Relaxed structures from a DFT study of interstitial H in amorphous In-Ga-Zn oxide (In:Ga:Zn = 2:3:1)

They can include metastable forms and reference structures, such as a clean host or a free molecule. Learned potentials proposed many of the starting structures, and made any amorphous part.

A periodic cell (Ga36HIn24O102Zn12, charge +1), relaxed in r2SCAN:
175
Lattice="12.9451 0 0 0 12.9451 0 0 0 12.9451" pbc="T T T"
O 11.794 5.163 0.078
In 0.081 3.365 0.207
O 10.307 9.221 0.238
O 0.386 1.258 0.328
In 2.88 5.708 0.259
Ga 12.742 6.766 0.446
O 5.68 0.124 0.488
O 0.735 11.529 0.533
In 7.759 0.256 0.645
O 7.072 3.427 0.649
O 9.32 1.766 0.967
Zn 5.265 3.338 0.981
O 6.436 6.473 0.961
O 1.725 4.107 1.108
O 1.422 6.887 1.42
O 0.012 9.228 1.402
O 6.894 9.312 1.434
In 1.967 0.667 1.527
O 3.934 2.156 1.682
O 4.205 4.839 1.689
In 8.086 7.608 1.719
In 11.173 1.123 1.75
O 3.135 9.42 1.843
O 8.893 5.33 1.909
O 11.611 7.054 1.913
Ga 11.023 8.894 1.923
O 11.874 3.073 2.025
O 8.462 11.776 1.986
Ga 8.083 2.772 2.086
Ga 12.885 11.168 2.219
In 10.913 5.058 2.319
In 5.189 0.579 2.532
O 7.12 1.281 2.501
Ga 2.882 3.558 2.466
Ga 1.492 8.66 2.45
O 11.143 10.696 2.498
O 12.82 0.044 2.742
Zn 5.534 5.932 2.742
Ga 7.168 10.632 2.664
O 3.187 12.546 2.846
O 9.524 8.444 2.936
Ga 3.773 10.742 3.008
O 5.516 11.381 3.056
O 1.832 2.086 3.24
Zn 0.94 5.924 3.229
O 1.134 10.372 3.371
O 6.495 4.228 3.498
O 9.029 3.383 3.579
O 10.454 0.785 3.728
Zn 0.127 3.051 3.65
Ga 8.227 5.149 3.749
O 7.289 6.786 3.715
In 9.739 11.73 3.679
O 2.317 4.696 3.857
O 12.361 4.876 3.878
O 1.199 7.69 3.984
O 8.202 10.449 4.222
O 4.892 1.652 4.449
O 4.609 6.587 4.357
O 9.843 5.95 4.536
Ga 12.383 0.198 4.6
Ga 9.725 7.821 4.638
In 2.811 0.903 4.794
Ga 5.662 3.344 4.843
O 3.365 10.245 4.777
In 9.316 1.957 5.112
Ga 3.359 5.518 5.122
O 11.31 8.698 5.143
Ga 1.6 10.784 5.095
O 12.582 1.93 5.185
O 11.275 11.803 5.215
O 1.153 12.545 5.292
O 7.956 0.401 5.42
Ga 0.129 8.078 5.41
O 5.961 9.217 5.494
In 6.17 7.158 5.612
In 11.361 5.077 5.822
O 4.37 4.148 5.875
Ga 7.608 9.99 5.875
O 8.485 8.144 6.017
Ga 4.741 10.617 6.003
O 4.047 12.544 6.036
In 5.938 0.725 6.179
O 6.833 2.819 6.205
O 10.113 3.45 6.319
O 12.766 6.587 6.347
O 0.738 9.663 6.309
O 6.414 11.488 6.445
O 2.355 1.985 6.641
O 2.53 6.283 6.565
In 11.471 10.341 6.565
Ga 0.533 2.352 6.749
O 7.436 5.579 6.682
O 0.067 4.104 6.952
O 8.998 10.774 7.024
Ga 8.423 12.584 7.059
O 9.868 0.778 7.287
Ga 8.604 6.81 7.414
Ga 1.049 5.6 7.475
Zn 3.687 3.338 7.578
Ga 6.809 4.066 7.598
O 10.343 6.214 7.586
Zn 3.132 0.381 7.721
O 5.414 7.272 7.673
H 10.976 8.046 7.774
O 4.381 10.197 7.825
O 4.844 1.536 7.857
Zn 3.721 6.524 8.09
O 10.941 8.98 8.063
O 12.852 1.423 8.196
In 9.931 2.729 8.226
O 7.193 0.079 8.409
In 2.4 9.79 8.444
Zn 5.761 11.482 8.389
O 2.158 11.845 8.431
O 11.883 11.385 8.474
O 5.248 4.409 8.575
O 2.459 4.667 8.666
O 8.071 7.836 8.813
Zn 0.488 12.579 8.757
O 8.025 3.337 8.864
Zn 10.581 12.784 8.874
O 0.23 6.286 9.041
In 8.967 9.711 8.959
Ga 11.395 5.904 9.063
In 6.037 8.421 9.232
O 3.006 7.925 9.275
O 0.599 9.262 9.411
O 6.96 10.337 9.4
O 11.223 4.066 9.458
Ga 4.987 1.401 9.694
Ga 11.905 9.938 9.722
O 3.161 1.6 9.75
O 10.471 1.465 9.88
In 12.416 2.326 10.019
O 9.501 11.585 9.984
Ga 5.256 4.43 10.42
In 7.544 12.319 10.374
Ga 2.157 4.498 10.469
In 1.272 7.597 10.477
O 10.322 9.197 10.548
O 5.341 12.681 10.476
Ga 7.781 2.781 10.641
O 0.478 0.394 10.685
O 5.919 2.687 10.688
O 10.636 6.284 10.706
O 1.203 3.015 11.115
Ga 2.087 1.288 11.153
O 6.348 5.597 11.295
O 6.211 8.485 11.312
O 8.114 1.139 11.439
O 3.741 4.492 11.43
Ga 10.708 4.548 11.408
O 12.209 10.846 11.431
O 8.939 3.951 11.519
O 1.455 5.838 11.589
Ga 10.362 7.813 11.834
Zn 10.016 1.513 11.904
O 11.451 2.867 11.874
O 12.441 7.955 11.99
O 1.928 9.171 11.955
In 10.002 10.941 12.071
O 7.896 11.388 12.247
Ga 4.55 12.389 12.19
Ga 5.718 7.046 12.29
Ga 12.741 12.613 12.271
O 2.936 0.333 12.469
O 4.62 10.57 12.494
Ga 0.302 9.736 12.563
Zn 6.561 9.963 12.561
O 8.903 7.05 12.711
O 3.984 7.44 12.729
In 7.904 5.202 12.847
O 10.928 12.827 12.779
Ga 3.472 9.216 12.925

A periodic cell (Ga36HIn24O102Zn12, charge +1), relaxed in HSE06:
175
Lattice="12.9451 0 0 0 12.9451 0 0 0 12.9451" pbc="T T T"
O 11.814 5.155 0.076
In 0.078 3.344 0.211
In 2.861 5.702 0.238
O 10.307 9.229 0.218
O 0.452 1.258 0.318
Ga 12.744 6.772 0.432
O 5.679 0.086 0.508
O 0.719 11.514 0.516
In 7.749 0.243 0.652
O 7.071 3.449 0.667
O 9.301 1.746 0.968
Zn 5.261 3.352 0.987
O 6.454 6.459 0.988
O 1.716 4.109 1.103
O 1.419 6.885 1.398
O 0.005 9.217 1.378
In 2.031 0.721 1.509
O 6.906 9.308 1.46
O 3.928 2.161 1.684
O 4.194 4.851 1.676
In 8.088 7.606 1.726
In 11.127 1.114 1.778
O 3.131 9.42 1.823
O 8.918 5.29 1.91
O 11.606 7.052 1.886
Ga 11.02 8.886 1.901
O 11.857 3.048 2.006
O 8.449 11.781 2.002
Ga 8.078 2.763 2.083
Ga 12.88 11.181 2.197
In 10.935 5.058 2.273
Ga 1.483 8.664 2.422
In 5.187 0.574 2.539
O 7.097 1.285 2.476
Ga 2.876 3.58 2.462
O 11.151 10.675 2.497
O 12.769 0.045 2.732
Ga 7.158 10.638 2.679
Zn 5.535 5.919 2.767
O 3.186 12.556 2.826
O 9.533 8.426 2.929
Ga 3.756 10.748 2.985
O 5.501 11.378 3.047
O 1.837 2.101 3.237
Zn 0.945 5.929 3.232
O 1.146 10.387 3.322
O 6.485 4.237 3.526
Zn 0.104 3.029 3.637
O 8.993 3.353 3.593
O 10.409 0.763 3.74
Ga 8.241 5.131 3.74
O 7.32 6.777 3.71
In 9.752 11.697 3.667
O 2.344 4.73 3.849
O 12.351 4.867 3.839
O 1.172 7.708 3.955
O 8.202 10.452 4.224
O 4.891 1.65 4.442
O 4.654 6.572 4.418
Ga 12.377 0.18 4.594
O 9.833 5.937 4.559
Ga 9.707 7.805 4.635
O 3.352 10.25 4.747
In 2.796 0.91 4.784
Ga 5.655 3.338 4.858
In 9.3 1.946 5.121
Ga 3.384 5.503 5.143
Ga 1.587 10.772 5.054
O 12.58 1.907 5.175
O 11.28 8.672 5.162
O 11.264 11.791 5.212
O 1.149 12.53 5.26
Ga 0.103 8.063 5.389
O 7.918 0.43 5.455
O 5.949 9.228 5.486
In 6.239 7.183 5.607
In 11.371 5.067 5.803
O 4.339 4.105 5.878
Ga 7.582 10.015 5.87
O 8.456 8.128 6.017
Ga 4.713 10.633 5.977
O 4.024 12.56 6.001
In 5.905 0.73 6.184
O 6.804 2.822 6.227
O 0.687 9.671 6.241
O 10.127 3.429 6.315
O 12.806 6.55 6.302
O 6.381 11.499 6.426
In 11.518 10.337 6.549
O 2.333 1.96 6.625
O 2.549 6.268 6.59
Ga 0.522 2.347 6.742
O 7.431 5.587 6.724
O 0.055 4.096 6.908
O 8.951 10.777 7.028
Ga 8.398 12.59 7.069
O 9.842 0.776 7.301
Ga 8.639 6.794 7.409
Ga 1.058 5.557 7.487
Zn 3.663 3.35 7.611
Ga 6.809 4.059 7.617
O 10.376 6.214 7.572
Zn 3.133 0.379 7.693
O 5.512 7.366 7.712
H 10.976 8.073 7.774
O 4.311 10.263 7.777
O 4.83 1.497 7.878
Zn 3.724 6.888 7.941
O 10.95 9.007 8.047
O 12.833 1.449 8.202
In 9.943 2.727 8.222
O 7.179 0.027 8.432
Zn 5.789 11.401 8.373
O 11.879 11.396 8.465
O 2.158 11.917 8.529
O 5.257 4.384 8.589
In 2.432 9.899 8.592
O 2.333 4.525 8.65
Zn 0.459 12.613 8.775
O 8.045 3.326 8.864
O 8.2 7.804 8.851
In 8.999 9.731 8.939
Zn 10.568 12.791 8.876
O 0.224 6.314 9.012
Ga 11.4 5.903 9.062
O 2.991 8.008 9.309
In 6.219 8.311 9.349
O 0.597 9.285 9.412
O 6.984 10.284 9.412
O 11.23 4.069 9.461
Ga 4.987 1.389 9.714
Ga 11.905 9.961 9.72
O 3.185 1.659 9.817
O 10.484 1.479 9.876
In 12.42 2.338 10.028
O 9.499 11.586 9.991
Ga 5.255 4.419 10.424
In 7.541 12.308 10.386
Ga 2.153 4.47 10.457
In 1.246 7.599 10.458
O 10.332 9.202 10.536
O 5.354 12.678 10.503
Ga 7.793 2.774 10.638
O 0.471 0.411 10.699
O 5.938 2.684 10.687
O 10.648 6.28 10.709
O 1.186 3.014 11.142
Ga 2.083 1.293 11.176
O 6.336 5.598 11.309
O 8.122 1.132 11.433
O 3.735 4.496 11.417
Ga 10.709 4.543 11.404
O 6.27 8.448 11.388
O 12.201 10.858 11.425
O 8.936 3.958 11.52
O 1.473 5.846 11.55
Ga 10.358 7.816 11.822
Zn 10.021 1.504 11.903
O 11.447 2.869 11.878
O 1.925 9.178 11.936
O 12.443 7.954 11.976
In 10.015 10.947 12.06
Ga 4.556 12.373 12.195
Ga 5.709 7.019 12.339
O 7.914 11.39 12.251
Ga 12.748 12.629 12.286
O 2.949 0.316 12.468
Ga 0.299 9.742 12.548
O 4.623 10.548 12.471
Zn 6.571 9.97 12.598
O 8.925 7.036 12.734
O 3.981 7.432 12.739
O 10.94 12.832 12.794
In 7.914 5.202 12.853
Ga 3.464 9.208 12.911

A periodic cell (Ga36HIn24O102Zn12, charge -1), relaxed in r2SCAN:
175
Lattice="12.9451 0 0 0 12.9451 0 0 0 12.9451" pbc="T T T"
In 0.021 3.453 0.089
Ga 3.505 9.154 0.094
In 2.843 5.66 0.214
O 0.115 1.271 0.334
O 11.926 5.298 0.312
O 10.287 9.173 0.274
O 5.634 12.916 0.398
O 0.715 11.6 0.513
In 7.718 0.192 0.587
O 7.159 3.455 0.584
Ga 12.762 6.894 0.598
O 9.338 1.699 0.897
O 6.486 6.413 0.922
O 1.719 4.065 1.083
Zn 5.445 3.573 1.289
O 0.054 9.272 1.383
In 1.801 0.662 1.483
O 1.475 6.926 1.481
O 6.868 9.262 1.471
In 8.117 7.579 1.627
In 11.207 1.115 1.704
O 4.157 4.983 1.723
O 4.118 2.327 1.848
O 8.913 5.394 1.871
O 3.151 9.393 1.936
Ga 8.14 2.701 1.97
O 11.829 3.086 1.992
Ga 10.957 8.928 1.979
O 8.391 11.74 2.006
O 11.637 7.188 2.085
Ga 12.875 11.154 2.201
In 10.947 5.106 2.251
In 5.134 0.557 2.404
O 7.085 1.272 2.39
Ga 2.868 3.581 2.458
Ga 1.485 8.662 2.503
O 11.128 10.703 2.524
Ga 7.093 10.601 2.692
O 12.805 0.012 2.763
Zn 5.476 6.059 2.763
O 3.121 12.574 2.828
O 9.409 8.485 2.939
Ga 3.696 10.774 3.089
O 5.451 11.381 3.068
O 1.797 2.083 3.169
Zn 0.929 5.924 3.264
O 6.38 4.222 3.39
O 1.153 10.402 3.357
O 8.939 3.364 3.497
Zn 0.069 3.049 3.594
Ga 8.168 5.131 3.649
O 10.41 0.757 3.677
O 7.218 6.77 3.687
In 9.668 11.708 3.699
O 2.3 4.696 3.885
O 12.324 4.895 3.869
O 1.12 7.698 4.033
O 8.099 10.447 4.27
O 4.901 1.548 4.443
O 4.543 6.661 4.409
O 9.732 5.921 4.525
Ga 12.303 0.157 4.617
Ga 9.559 7.778 4.616
In 2.774 0.871 4.738
Ga 5.61 3.274 4.744
O 3.271 10.291 4.868
In 9.217 1.941 5.017
O 12.558 1.905 5.119
Ga 1.475 10.76 5.136
Ga 3.345 5.52 5.151
O 11.121 8.636 5.163
O 11.194 11.75 5.237
O 1.086 12.539 5.327
O 7.973 0.314 5.424
Ga 12.909 8.055 5.4
In 6.145 7.193 5.625
O 5.799 9.258 5.593
O 4.38 4.133 5.819
In 11.29 5.054 5.809
Ga 7.468 10.014 5.916
O 8.306 8.116 6.004
O 6.849 2.784 6.062
O 3.935 12.586 6.134
In 5.927 0.69 6.184
O 10.082 3.373 6.201
O 0.477 9.668 6.205
Ga 4.578 10.669 6.169
O 12.649 6.609 6.429
O 2.351 2.043 6.542
O 6.304 11.494 6.521
O 2.507 6.288 6.62
In 11.331 10.228 6.608
Ga 0.523 2.376 6.66
O 0.101 4.129 6.742
O 7.327 5.564 6.662
O 8.986 10.692 7.028
Ga 8.499 12.554 7.071
O 9.961 0.694 7.281
Ga 8.549 6.749 7.367
Ga 6.781 3.981 7.507
Ga 1.002 5.55 7.515
O 10.226 6.08 7.494
Zn 3.66 3.449 7.559
Zn 3.073 0.572 7.724
O 5.409 7.413 7.704
O 4.896 1.601 7.833
Zn 3.567 7.142 7.935
O 4.175 10.466 8.028
O 12.854 1.438 8.105
In 10.008 2.657 8.128
H 2.024 12.16 8.179
O 11.106 8.806 8.269
O 7.277 0.065 8.389
O 11.948 11.376 8.424
O 5.257 4.374 8.515
Zn 5.766 11.501 8.517
Zn 0.522 12.603 8.51
O 2.248 4.47 8.635
Ga 11.403 6.904 8.647
O 8.027 3.184 8.686
O 8.154 7.739 8.842
Zn 10.65 12.753 8.91
O 0.234 6.486 8.969
In 9.032 9.633 8.981
O 11.313 3.965 9.134
In 6.172 8.3 9.363
O 7.007 10.263 9.379
O 0.762 9.383 9.544
In 2.747 10.116 9.547
O 3.193 8.034 9.579
Ga 5.003 1.382 9.666
O 3.14 1.468 9.668
Ga 11.972 9.934 9.687
O 10.556 1.418 9.898
O 9.538 11.537 9.941
In 12.488 2.346 9.98
Ga 5.243 4.439 10.357
O 10.744 6.422 10.434
In 7.625 12.323 10.356
O 5.475 12.688 10.434
Ga 7.762 2.74 10.483
Ga 2.112 4.382 10.462
In 1.275 7.562 10.501
O 0.431 0.306 10.588
O 5.914 2.696 10.622
O 10.335 9.215 10.624
Ga 10.605 4.595 10.729
O 2.974 11.742 10.761
Ga 2.241 0.546 10.956
O 1.119 3.009 11.139
O 8.855 4.071 11.181
O 6.333 5.629 11.216
O 3.731 4.515 11.346
O 8.144 1.168 11.389
O 6.318 8.446 11.404
O 12.221 10.828 11.429
O 1.458 5.804 11.547
O 11.324 3.151 11.745
Ga 10.453 7.766 11.807
Zn 10.05 1.607 11.862
O 12.482 7.968 12.028
O 1.993 9.169 11.994
In 10.019 10.883 12.066
Ga 4.41 12.228 12.087
O 7.932 11.36 12.224
Ga 12.651 12.628 12.212
Ga 5.702 7 12.305
Ga 0.355 9.772 12.548
O 2.979 0.517 12.648
O 8.982 6.998 12.63
Zn 6.594 9.969 12.615
O 4.681 10.45 12.582
In 7.975 5.185 12.722
O 10.846 12.788 12.705
O 3.991 7.395 12.78

A periodic cell (Ga36HIn24O102Zn12, charge -1), relaxed in HSE06:
175
Lattice="12.9451 0 0 0 12.9451 0 0 0 12.9451" pbc="T T T"
In 0.019 3.442 0.083
Ga 3.499 9.147 0.087
In 2.84 5.664 0.21
O 0.127 1.269 0.342
O 11.954 5.288 0.316
O 10.289 9.189 0.265
O 5.641 12.9 0.409
O 0.702 11.596 0.51
In 7.715 0.183 0.598
O 7.173 3.477 0.609
Ga 12.774 6.893 0.581
O 9.333 1.675 0.911
O 6.499 6.419 0.929
O 1.721 4.065 1.062
Zn 5.449 3.571 1.299
O 0.053 9.271 1.377
In 1.808 0.659 1.474
O 1.475 6.927 1.473
O 6.9 9.267 1.482
In 11.205 1.113 1.707
O 4.157 4.985 1.71
In 8.114 7.572 1.653
O 4.113 2.326 1.839
O 8.936 5.382 1.889
O 3.15 9.395 1.928
Ga 8.143 2.689 1.975
O 11.821 3.075 1.983
Ga 10.957 8.917 1.963
O 8.395 11.751 2.017
O 11.64 7.183 2.06
In 10.965 5.108 2.225
Ga 12.877 11.147 2.195
In 5.127 0.563 2.396
O 7.065 1.275 2.368
Ga 2.865 3.586 2.438
Ga 1.486 8.662 2.487
O 11.139 10.681 2.531
Ga 7.098 10.615 2.694
O 12.788 0.003 2.755
Zn 5.475 6.049 2.778
O 3.124 12.578 2.815
O 9.425 8.464 2.943
Ga 3.697 10.778 3.074
O 5.45 11.383 3.054
O 1.801 2.08 3.155
Zn 0.922 5.928 3.268
O 1.161 10.403 3.343
O 6.373 4.231 3.41
O 8.912 3.345 3.514
Zn 0.061 3.039 3.585
O 10.403 0.741 3.675
Ga 8.177 5.124 3.653
O 7.228 6.763 3.693
In 9.694 11.689 3.684
O 2.312 4.712 3.864
O 12.31 4.888 3.853
O 1.106 7.709 4.015
O 8.11 10.467 4.268
O 4.895 1.564 4.436
O 4.562 6.658 4.434
Ga 12.317 0.144 4.612
O 9.723 5.915 4.557
Ga 9.569 7.771 4.623
In 2.775 0.88 4.727
Ga 5.597 3.289 4.758
O 3.282 10.301 4.853
In 9.247 1.931 5.016
O 12.565 1.891 5.116
Ga 3.34 5.527 5.149
Ga 1.486 10.757 5.118
O 11.12 8.637 5.183
O 11.201 11.746 5.236
O 1.1 12.533 5.302
Ga 12.908 8.059 5.393
O 7.955 0.367 5.456
In 6.158 7.209 5.632
O 5.814 9.269 5.606
O 4.348 4.132 5.818
In 11.293 5.048 5.808
Ga 7.477 10.03 5.91
O 8.309 8.119 5.998
O 6.806 2.806 6.09
Ga 4.587 10.691 6.15
O 3.942 12.599 6.101
In 5.91 0.712 6.174
O 10.101 3.353 6.205
O 0.481 9.673 6.186
O 12.668 6.591 6.384
O 2.34 2.034 6.532
O 6.312 11.516 6.504
O 2.511 6.293 6.622
In 11.345 10.231 6.609
Ga 0.519 2.376 6.659
O 0.098 4.128 6.744
O 7.319 5.583 6.692
O 8.973 10.704 7.033
Ga 8.471 12.562 7.078
O 9.938 0.692 7.302
Ga 8.565 6.756 7.356
Ga 6.777 3.994 7.526
Ga 0.995 5.561 7.504
O 10.243 6.096 7.489
Zn 3.652 3.462 7.564
Zn 3.077 0.571 7.708
O 5.427 7.435 7.72
O 4.891 1.57 7.847
Zn 3.584 7.156 7.925
O 4.165 10.503 7.998
O 12.862 1.452 8.115
In 9.995 2.649 8.132
H 2.01 12.151 8.171
O 11.105 8.818 8.274
O 7.271 0.041 8.419
O 11.935 11.375 8.424
O 5.255 4.37 8.533
Zn 5.786 11.483 8.504
Zn 0.501 12.613 8.524
O 2.237 4.488 8.634
O 8.028 3.186 8.696
Ga 11.384 6.912 8.673
O 8.19 7.749 8.834
Zn 10.631 12.749 8.918
O 0.222 6.514 8.95
In 9.039 9.649 8.977
O 11.283 3.952 9.142
In 6.225 8.28 9.371
O 7.013 10.246 9.38
O 3.159 8.056 9.55
In 2.743 10.119 9.491
O 0.758 9.409 9.555
O 3.139 1.44 9.686
Ga 4.997 1.365 9.679
Ga 11.965 9.942 9.69
O 10.57 1.416 9.902
In 12.477 2.354 9.978
O 9.527 11.534 9.954
Ga 5.233 4.427 10.373
O 10.733 6.415 10.445
In 7.62 12.323 10.374
Ga 7.756 2.743 10.491
Ga 2.098 4.41 10.459
In 1.272 7.584 10.484
O 5.479 12.684 10.46
O 0.442 0.305 10.603
O 5.911 2.688 10.618
O 10.33 9.216 10.62
Ga 10.587 4.585 10.732
O 2.993 11.695 10.746
Ga 2.259 0.474 10.945
O 1.068 3.068 11.123
O 8.838 4.081 11.19
O 6.321 5.611 11.239
O 3.715 4.512 11.342
O 8.145 1.171 11.387
O 6.324 8.424 11.402
O 12.212 10.829 11.431
O 1.482 5.848 11.535
O 11.307 3.154 11.754
Ga 10.446 7.774 11.811
Zn 10.049 1.6 11.865
O 12.467 7.967 12.025
O 1.978 9.149 12.012
In 10.021 10.888 12.061
Ga 4.428 12.205 12.095
O 7.94 11.361 12.23
Ga 12.652 12.63 12.219
Ga 5.704 6.992 12.315
Ga 0.346 9.768 12.543
O 2.976 0.463 12.644
Zn 6.603 9.952 12.621
O 4.688 10.432 12.589
In 7.978 5.193 12.736
O 8.998 6.992 12.662
O 10.852 12.785 12.71
O 3.999 7.391 12.787

A periodic cell (Ga36In24O102Zn12), relaxed in r2SCAN:
174
Lattice="12.9451 0 0 0 12.9451 0 0 0 12.9451" pbc="T T T"
In 0.015 3.435 0.145
Ga 3.509 9.147 0.108
In 2.836 5.643 0.218
O 0.105 1.256 0.348
O 10.31 9.147 0.288
O 11.921 5.284 0.363
O 5.612 12.882 0.369
O 0.732 11.593 0.543
In 7.71 0.17 0.576
O 7.159 3.449 0.561
Ga 12.745 6.888 0.649
O 9.349 1.685 0.87
O 6.474 6.403 0.93
O 1.739 4.024 1.071
Zn 5.466 3.601 1.326
O 0.072 9.254 1.392
In 1.787 0.64 1.493
O 1.477 6.904 1.493
O 6.834 9.266 1.46
In 8.099 7.587 1.615
In 11.194 1.087 1.727
O 4.144 4.987 1.735
O 4.155 2.336 1.897
Ga 8.148 2.688 1.932
O 8.905 5.408 1.861
O 3.164 9.389 1.944
O 11.815 3.062 2.012
Ga 10.942 8.917 2.011
O 8.393 11.725 2.01
O 11.631 7.186 2.133
Ga 12.879 11.134 2.224
In 10.926 5.096 2.296
In 5.138 0.542 2.382
O 7.093 1.26 2.369
Ga 2.875 3.566 2.471
Ga 1.499 8.646 2.516
O 11.129 10.687 2.548
Ga 7.088 10.592 2.694
Zn 5.458 6.08 2.766
O 3.118 12.567 2.837
O 12.797 12.938 2.792
O 9.376 8.488 2.943
Ga 3.696 10.768 3.111
O 5.447 11.379 3.064
O 1.795 2.066 3.166
Zn 0.934 5.905 3.29
O 6.372 4.21 3.365
O 1.17 10.389 3.372
O 8.941 3.366 3.457
Zn 0.064 3.019 3.604
Ga 8.146 5.127 3.626
O 10.397 0.749 3.697
O 7.205 6.765 3.697
In 9.653 11.699 3.719
O 2.306 4.674 3.902
O 12.331 4.869 3.885
O 1.134 7.681 4.045
O 8.07 10.444 4.286
O 4.527 6.698 4.401
O 4.927 1.502 4.466
O 9.73 5.897 4.503
Ga 12.291 0.141 4.647
Ga 9.531 7.755 4.612
In 2.778 0.845 4.733
Ga 5.63 3.244 4.724
O 3.272 10.324 4.899
In 9.16 1.959 4.988
O 12.569 1.887 5.148
Ga 3.361 5.524 5.14
O 11.107 8.603 5.152
Ga 1.462 10.75 5.156
O 11.176 11.735 5.26
O 8.004 0.278 5.438
Ga 12.898 8.034 5.393
O 1.078 12.528 5.371
In 6.132 7.178 5.642
O 5.772 9.243 5.659
O 4.458 4.175 5.807
In 11.282 5.031 5.811
Ga 7.438 10.01 5.933
O 6.921 2.777 6.009
O 8.297 8.1 6.011
In 5.963 0.667 6.186
O 10.081 3.34 6.191
O 0.455 9.648 6.206
Ga 4.532 10.644 6.248
O 3.856 12.609 6.253
O 12.649 6.588 6.426
O 2.425 2.142 6.452
O 6.243 11.495 6.541
Ga 0.599 2.387 6.63
O 2.527 6.245 6.642
In 11.308 10.185 6.599
O 7.322 5.549 6.657
O 0.08 4.106 6.778
O 8.972 10.668 7.04
Ga 8.537 12.537 7.083
O 10.014 0.657 7.323
Ga 8.542 6.728 7.365
Zn 3.696 3.586 7.544
Ga 6.79 3.95 7.485
Ga 0.998 5.536 7.513
O 10.218 6.048 7.491
Zn 3.207 0.796 7.7
O 5.394 7.396 7.726
O 5.045 1.702 7.812
Zn 3.551 7.148 7.962
In 10 2.642 8.12
O 4.092 10.466 8.097
O 0.244 1.447 8.168
O 11.091 8.777 8.269
O 7.31 0.039 8.395
O 5.293 4.398 8.523
O 11.925 11.314 8.457
Zn 5.725 11.467 8.55
O 2.244 4.448 8.649
Ga 11.395 6.881 8.632
O 8.036 3.17 8.689
Zn 0.275 12.625 8.743
O 8.16 7.7 8.858
O 0.219 6.455 8.965
In 9.022 9.595 8.991
Zn 10.563 12.704 8.969
O 11.319 3.95 9.118
In 6.181 8.252 9.386
O 6.994 10.233 9.375
Ga 5.08 1.391 9.632
O 3.197 1.467 9.572
O 3.177 7.975 9.637
O 0.761 9.342 9.569
Ga 11.967 9.86 9.717
In 2.772 10.059 9.749
O 10.636 1.404 9.891
In 12.526 2.391 9.966
O 9.521 11.484 9.978
Ga 5.284 4.443 10.362
O 10.757 6.409 10.436
In 7.608 12.286 10.362
O 5.468 12.682 10.403
Ga 7.788 2.724 10.491
Ga 2.171 4.314 10.475
In 1.246 7.488 10.513
O 0.412 0.307 10.624
O 5.942 2.694 10.635
O 10.344 9.185 10.635
Ga 10.62 4.59 10.721
O 2.884 11.878 10.679
Ga 2.194 0.821 10.98
O 1.282 2.815 11.122
O 8.895 4.036 11.204
O 6.361 5.645 11.212
O 8.183 1.139 11.362
O 3.773 4.504 11.358
O 6.303 8.443 11.421
O 12.228 10.806 11.448
O 1.435 5.697 11.538
O 11.407 3.161 11.714
Ga 10.459 7.741 11.82
Zn 10.089 1.592 11.857
O 12.504 7.933 12.047
O 2.011 9.19 11.973
Ga 4.343 12.264 12.034
In 10.014 10.857 12.097
O 7.923 11.339 12.233
Ga 12.657 12.596 12.242
Ga 5.694 6.992 12.315
O 4.618 10.457 12.46
O 2.971 0.585 12.638
O 8.968 7.001 12.619
Ga 0.36 9.746 12.559
Zn 6.54 9.989 12.61
In 7.983 5.182 12.72
O 10.848 12.763 12.714
O 3.976 7.385 12.783
